Relaxed structures from a DFT study of the reaction Ge2H6(g) → Ge2H5* + H* (dissociative adsorption) at the two atoms of one dimer (bare Si and bare Si) on otherwise H-covered Si(001)-2×1

They can include metastable forms and reference structures, such as a clean host or a free molecule. Learned potentials proposed many of the starting structures, and made any amorphous part.

A slab (Ge2H52Si112), relaxed in r2SCAN+rVV10 with the first 64 atoms held:
166
Lattice="15.3748 0 0 0 15.3748 0 0 0 27.5" pbc="T T F"
H 1.922 0.789 6
H 5.766 0.789 6
H 9.609 0.789 6
H 13.453 0.789 6
H 1.922 3.055 6
H 5.766 3.055 6
H 9.609 3.055 6
H 13.453 3.055 6
H 1.922 4.633 6
H 5.766 4.633 6
H 9.609 4.633 6
H 13.453 4.633 6
H 1.922 6.899 6
H 5.766 6.899 6
H 9.609 6.899 6
H 13.453 6.899 6
H 1.922 8.476 6
H 5.766 8.476 6
H 9.609 8.476 6
H 13.453 8.476 6
H 1.922 10.742 6
H 5.766 10.742 6
H 9.609 10.742 6
H 13.453 10.742 6
H 1.922 12.32 6
H 5.766 12.32 6
H 9.609 12.32 6
H 13.453 12.32 6
H 1.922 14.586 6
H 5.766 14.586 6
H 9.609 14.586 6
H 13.453 14.586 6
Si 1.922 1.922 6.968
Si 5.766 1.922 6.968
Si 9.609 1.922 6.968
Si 13.453 1.922 6.968
Si 1.922 5.766 6.968
Si 5.766 5.766 6.968
Si 9.609 5.766 6.968
Si 13.453 5.766 6.968
Si 1.922 9.609 6.968
Si 5.766 9.609 6.968
Si 9.609 9.609 6.968
Si 13.453 9.609 6.968
Si 1.922 13.453 6.968
Si 5.766 13.453 6.968
Si 9.609 13.453 6.968
Si 13.453 13.453 6.968
Si 0 1.922 8.327
Si 3.844 1.922 8.327
Si 7.687 1.922 8.327
Si 11.531 1.922 8.327
Si 0 5.766 8.327
Si 3.844 5.766 8.327
Si 7.687 5.766 8.327
Si 11.531 5.766 8.327
Si 0 9.609 8.327
Si 3.844 9.609 8.327
Si 7.687 9.609 8.327
Si 11.531 9.609 8.327
Si 0 13.453 8.327
Si 3.844 13.453 8.327
Si 7.687 13.453 8.327
Si 11.531 13.453 8.327
Si 3.879 0 9.685
Si 7.656 0 9.685
Si 11.564 0 9.683
Si 15.342 0.001 9.681
Si 3.876 3.844 9.685
Si 7.653 3.842 9.681
Si 11.568 3.841 9.679
Si 15.339 3.845 9.686
Si 3.877 7.688 9.685
Si 7.66 7.688 9.686
Si 11.568 7.688 9.683
Si 15.341 7.688 9.685
Si 3.875 11.53 9.686
Si 7.651 11.532 9.683
Si 11.56 11.531 9.684
Si 15.336 11.529 9.686
Si 9.611 3.831 10.943
Si 1.922 0.004 10.956
Si 1.921 3.846 10.958
Si 1.923 7.69 10.96
Si 9.615 7.687 10.959
Si 1.919 11.532 10.958
Si 9.602 11.531 10.955
Si 9.61 15.372 10.959
Si 5.769 0 11.13
Si 13.454 0.003 11.12
Si 5.767 3.843 11.126
Si 13.45 3.85 11.131
Si 5.769 7.691 11.125
Si 13.455 7.686 11.127
Si 5.765 11.53 11.13
Si 13.446 11.524 11.131
Si 1.923 1.925 12.274
Si 9.615 1.92 12.272
Si 1.921 5.768 12.276
Si 9.656 5.751 12.254
Si 1.918 9.612 12.278
Si 9.639 9.61 12.278
Si 1.918 13.457 12.27
Si 9.612 13.45 12.272
Si 5.77 1.924 12.532
Si 13.453 1.923 12.522
Si 5.768 5.771 12.525
Si 13.434 5.77 12.537
Si 5.764 9.606 12.537
Si 13.428 9.602 12.535
Si 5.768 13.451 12.534
Si 13.449 13.456 12.517
Si 7.823 5.734 13.728
Si 0.108 1.925 13.765
Si 3.736 1.925 13.768
Si 7.805 1.923 13.77
Si 11.428 1.927 13.765
Si 0.1 5.767 13.761
Si 3.737 5.769 13.772
Si 11.414 5.841 13.799
Si 11.412 9.529 13.805
Si 0.092 9.61 13.758
Si 3.729 9.618 13.781
Si 7.804 9.629 13.775
Si 11.427 13.447 13.763
Si 0.101 13.46 13.758
Si 3.73 13.459 13.764
Si 7.804 13.45 13.772
Si 8.73 7.671 14.695
Si 0.713 0.002 14.983
Si 3.121 0.003 14.986
Si 8.416 -0.001 14.988
Si 10.825 -0.001 14.981
Si 0.714 3.849 14.985
Si 3.123 3.846 14.988
Si 8.446 3.842 14.981
Si 10.853 3.868 14.972
Si 0.695 7.69 14.981
Si 3.099 7.69 14.98
Si 0.693 11.534 14.975
Si 3.096 11.547 14.983
Si 8.454 11.538 14.991
Si 10.86 11.506 14.972
Si 11.028 7.682 15.275
H 5.964 6.336 16.329
H 0.179 0 16.378
H 3.657 -0.001 16.38
H 7.882 0 16.383
H 0.183 3.846 16.38
H 3.66 3.848 16.383
H 11.363 3.843 16.376
H 7.89 3.877 16.369
H 8.081 7.63 16.374
H 0.173 7.689 16.38
H 3.608 7.684 16.387
H 0.165 11.538 16.372
H 7.921 11.533 16.387
H 11.371 11.535 16.376
H 3.601 11.573 16.389
H 11.358 15.373 16.376
H 5.549 10.067 16.475
Ge 6.79 7.233 17.241
Ge 5.814 9.355 17.79
H 7.406 6.43 18.38
H 4.517 9.145 18.556
H 6.811 10.137 18.631

A slab (Ge2H52Si112), relaxed in r2SCAN+rVV10 with the first 64 atoms held:
166
Lattice="15.3748 0 0 0 15.3748 0 0 0 27.5" pbc="T T F"
H 1.922 0.789 6
H 5.766 0.789 6
H 9.609 0.789 6
H 13.453 0.789 6
H 1.922 3.055 6
H 5.766 3.055 6
H 9.609 3.055 6
H 13.453 3.055 6
H 1.922 4.633 6
H 5.766 4.633 6
H 9.609 4.633 6
H 13.453 4.633 6
H 1.922 6.899 6
H 5.766 6.899 6
H 9.609 6.899 6
H 13.453 6.899 6
H 1.922 8.476 6
H 5.766 8.476 6
H 9.609 8.476 6
H 13.453 8.476 6
H 1.922 10.742 6
H 5.766 10.742 6
H 9.609 10.742 6
H 13.453 10.742 6
H 1.922 12.32 6
H 5.766 12.32 6
H 9.609 12.32 6
H 13.453 12.32 6
H 1.922 14.586 6
H 5.766 14.586 6
H 9.609 14.586 6
H 13.453 14.586 6
Si 1.922 1.922 6.968
Si 5.766 1.922 6.968
Si 9.609 1.922 6.968
Si 13.453 1.922 6.968
Si 1.922 5.766 6.968
Si 5.766 5.766 6.968
Si 9.609 5.766 6.968
Si 13.453 5.766 6.968
Si 1.922 9.609 6.968
Si 5.766 9.609 6.968
Si 9.609 9.609 6.968
Si 13.453 9.609 6.968
Si 1.922 13.453 6.968
Si 5.766 13.453 6.968
Si 9.609 13.453 6.968
Si 13.453 13.453 6.968
Si 0 1.922 8.327
Si 3.844 1.922 8.327
Si 7.687 1.922 8.327
Si 11.531 1.922 8.327
Si 0 5.766 8.327
Si 3.844 5.766 8.327
Si 7.687 5.766 8.327
Si 11.531 5.766 8.327
Si 0 9.609 8.327
Si 3.844 9.609 8.327
Si 7.687 9.609 8.327
Si 11.531 9.609 8.327
Si 0 13.453 8.327
Si 3.844 13.453 8.327
Si 7.687 13.453 8.327
Si 11.531 13.453 8.327
Si 3.878 0 9.685
Si 7.656 0 9.684
Si 11.566 0 9.683
Si 15.343 0 9.683
Si 3.874 3.844 9.684
Si 7.652 3.843 9.681
Si 11.566 3.843 9.683
Si 15.337 3.845 9.687
Si 3.875 7.687 9.684
Si 7.661 7.687 9.685
Si 11.569 7.687 9.685
Si 15.339 7.687 9.685
Si 3.874 11.531 9.684
Si 7.653 11.532 9.681
Si 11.566 11.532 9.683
Si 15.336 11.529 9.687
Si 9.607 3.838 10.949
Si 9.608 11.537 10.949
Si 1.923 0 10.958
Si 9.611 -0.001 10.958
Si 1.919 3.845 10.958
Si 1.921 7.687 10.958
Si 9.615 7.688 10.961
Si 1.919 11.53 10.958
Si 5.768 0 11.127
Si 13.456 -0.001 11.124
Si 5.765 3.841 11.123
Si 13.449 3.853 11.135
Si 5.769 7.687 11.12
Si 13.455 7.687 11.133
Si 5.765 11.533 11.123
Si 13.448 11.521 11.136
Si 1.922 1.922 12.274
Si 9.613 1.922 12.27
Si 1.919 5.766 12.275
Si 9.65 5.758 12.268
Si 1.918 9.608 12.276
Si 9.647 9.618 12.268
Si 1.922 13.452 12.274
Si 9.616 13.452 12.271
Si 5.768 1.923 12.53
Si 13.455 1.921 12.522
Si 5.761 5.767 12.521
Si 13.433 5.773 12.546
Si 5.761 9.607 12.52
Si 13.431 9.601 12.547
Si 5.768 13.452 12.529
Si 13.453 13.452 12.525
Si 7.805 5.73 13.741
Si 7.803 9.644 13.742
Si 0.109 1.922 13.767
Si 3.735 1.922 13.767
Si 7.803 1.923 13.768
Si 11.427 1.925 13.761
Si 0.104 5.769 13.768
Si 3.734 5.765 13.768
Si 11.411 5.845 13.811
Si 11.407 9.529 13.812
Si 0.103 9.606 13.768
Si 3.734 9.61 13.767
Si 11.426 13.445 13.768
Si 0.109 13.452 13.767
Si 3.735 13.453 13.767
Si 7.803 13.453 13.764
Si 8.691 7.688 14.687
Si 0.718 0 14.985
Si 3.126 0 14.986
Si 8.414 0 14.985
Si 10.822 0 14.981
Si 0.716 3.846 14.985
Si 3.124 3.843 14.986
Si 8.444 3.838 14.987
Si 10.852 3.863 14.97
Si 0.718 7.687 14.99
Si 3.127 7.687 14.986
Si 0.716 11.528 14.985
Si 3.125 11.531 14.986
Si 8.437 11.54 14.985
Si 10.845 11.505 14.978
Si 10.988 7.686 15.278
H 7.724 7.579 16.189
H 0.185 0 16.38
H 3.662 0 16.38
H 7.877 -0.001 16.38
H 11.353 0.004 16.377
H 0.185 3.842 16.381
H 3.662 3.845 16.38
H 11.373 3.822 16.371
H 7.885 3.861 16.375
H 0.191 7.686 16.387
H 3.67 7.687 16.379
H 0.186 11.532 16.382
H 3.662 11.53 16.38
H 7.875 11.527 16.37
H 11.351 11.532 16.384
H 8.836 9.269 17.62
Ge 8.004 8.001 17.718
H 9.99 5.437 17.776
H 6.586 8.322 18.191
Ge 9.045 6.1 18.758
H 7.94 5.145 19.186
H 9.802 6.6 19.98

A slab (Ge2H52Si112), relaxed in r2SCAN+rVV10 with the first 64 atoms held:
166
Lattice="15.3748 0 0 0 15.3748 0 0 0 27.5" pbc="T T F"
H 1.922 0.789 6
H 5.766 0.789 6
H 9.609 0.789 6
H 13.453 0.789 6
H 1.922 3.055 6
H 5.766 3.055 6
H 9.609 3.055 6
H 13.453 3.055 6
H 1.922 4.633 6
H 5.766 4.633 6
H 9.609 4.633 6
H 13.453 4.633 6
H 1.922 6.899 6
H 5.766 6.899 6
H 9.609 6.899 6
H 13.453 6.899 6
H 1.922 8.476 6
H 5.766 8.476 6
H 9.609 8.476 6
H 13.453 8.476 6
H 1.922 10.742 6
H 5.766 10.742 6
H 9.609 10.742 6
H 13.453 10.742 6
H 1.922 12.32 6
H 5.766 12.32 6
H 9.609 12.32 6
H 13.453 12.32 6
H 1.922 14.586 6
H 5.766 14.586 6
H 9.609 14.586 6
H 13.453 14.586 6
Si 1.922 1.922 6.968
Si 5.766 1.922 6.968
Si 9.609 1.922 6.968
Si 13.453 1.922 6.968
Si 1.922 5.766 6.968
Si 5.766 5.766 6.968
Si 9.609 5.766 6.968
Si 13.453 5.766 6.968
Si 1.922 9.609 6.968
Si 5.766 9.609 6.968
Si 9.609 9.609 6.968
Si 13.453 9.609 6.968
Si 1.922 13.453 6.968
Si 5.766 13.453 6.968
Si 9.609 13.453 6.968
Si 13.453 13.453 6.968
Si 0 1.922 8.327
Si 3.844 1.922 8.327
Si 7.687 1.922 8.327
Si 11.531 1.922 8.327
Si 0 5.766 8.327
Si 3.844 5.766 8.327
Si 7.687 5.766 8.327
Si 11.531 5.766 8.327
Si 0 9.609 8.327
Si 3.844 9.609 8.327
Si 7.687 9.609 8.327
Si 11.531 9.609 8.327
Si 0 13.453 8.327
Si 3.844 13.453 8.327
Si 7.687 13.453 8.327
Si 11.531 13.453 8.327
Si 3.873 0 9.682
Si 7.651 0 9.681
Si 11.562 0 9.684
Si 15.34 0 9.685
Si 3.881 3.845 9.687
Si 7.654 3.843 9.681
Si 11.572 3.842 9.678
Si 15.345 3.844 9.685
Si 3.877 7.687 9.686
Si 7.651 7.687 9.687
Si 11.556 7.687 9.69
Si 15.341 7.687 9.687
Si 3.881 11.529 9.687
Si 7.654 11.532 9.68
Si 11.572 11.533 9.678
Si 15.345 11.531 9.685
Si 9.616 3.834 10.94
Si 9.616 11.541 10.94
Si 1.92 0 10.959
Si 9.605 0 10.954
Si 1.924 3.845 10.959
Si 1.921 7.687 10.961
Si 9.601 7.687 10.972
Si 1.924 11.53 10.959
Si 5.761 0 11.12
Si 13.45 0 11.128
Si 5.771 3.849 11.131
Si 13.456 3.843 11.127
Si 5.764 7.687 11.133
Si 13.447 7.687 11.129
Si 5.771 11.526 11.131
Si 13.456 11.532 11.127
Si 1.92 1.922 12.275
Si 9.602 1.921 12.265
Si 9.58 5.747 12.271
Si 1.922 5.765 12.278
Si 1.923 9.609 12.278
Si 9.58 9.628 12.271
Si 1.92 13.452 12.275
Si 9.602 13.454 12.265
Si 5.761 1.92 12.521
Si 13.451 1.923 12.531
Si 5.779 5.768 12.54
Si 13.459 5.767 12.533
Si 5.78 9.606 12.54
Si 13.459 9.608 12.533
Si 5.762 13.455 12.521
Si 13.451 13.452 12.531
Si 0.108 1.923 13.771
Si 3.734 1.922 13.766
Si 7.789 1.922 13.758
Si 11.411 1.919 13.76
Si 11.424 5.714 13.771
Si 0.114 5.765 13.782
Si 3.742 5.764 13.764
Si 7.804 5.808 13.802
Si 0.114 9.61 13.781
Si 3.742 9.611 13.764
Si 7.805 9.566 13.802
Si 11.423 9.661 13.77
Si 0.108 13.452 13.771
Si 3.734 13.453 13.766
Si 7.79 13.452 13.758
Si 11.411 13.456 13.76
Si 10.457 7.687 14.544
Si 0.718 0 14.989
Si 3.126 0 14.986
Si 8.396 0 14.977
Si 10.803 0 14.981
Si 0.723 3.84 14.995
Si 3.131 3.844 14.987
Si 8.365 3.846 14.985
Si 10.768 3.816 14.998
Si 0.746 7.688 14.988
Si 3.148 7.687 14.983
Si 0.723 11.534 14.995
Si 3.131 11.531 14.987
Si 8.365 11.528 14.985
Si 10.769 11.559 14.997
Si 8.254 7.687 15.192
H 13.378 5.93 16.103
H 13.379 9.435 16.104
H 0.183 0 16.383
H 3.662 0 16.38
H 7.859 0 16.371
H 11.341 0 16.374
H 0.19 3.838 16.39
H 3.667 3.843 16.381
H 7.845 3.821 16.385
H 11.321 3.813 16.382
H 0.249 7.688 16.397
H 3.676 7.687 16.379
H 0.19 11.536 16.39
H 3.667 11.533 16.381
H 7.846 11.553 16.385
H 11.323 11.563 16.382
Ge 13.054 6.478 17.493
Ge 13.03 8.885 17.487
H 11.688 5.94 17.908
H 11.645 9.4 17.866
H 14.109 5.958 18.463
H 14.05 9.428 18.482
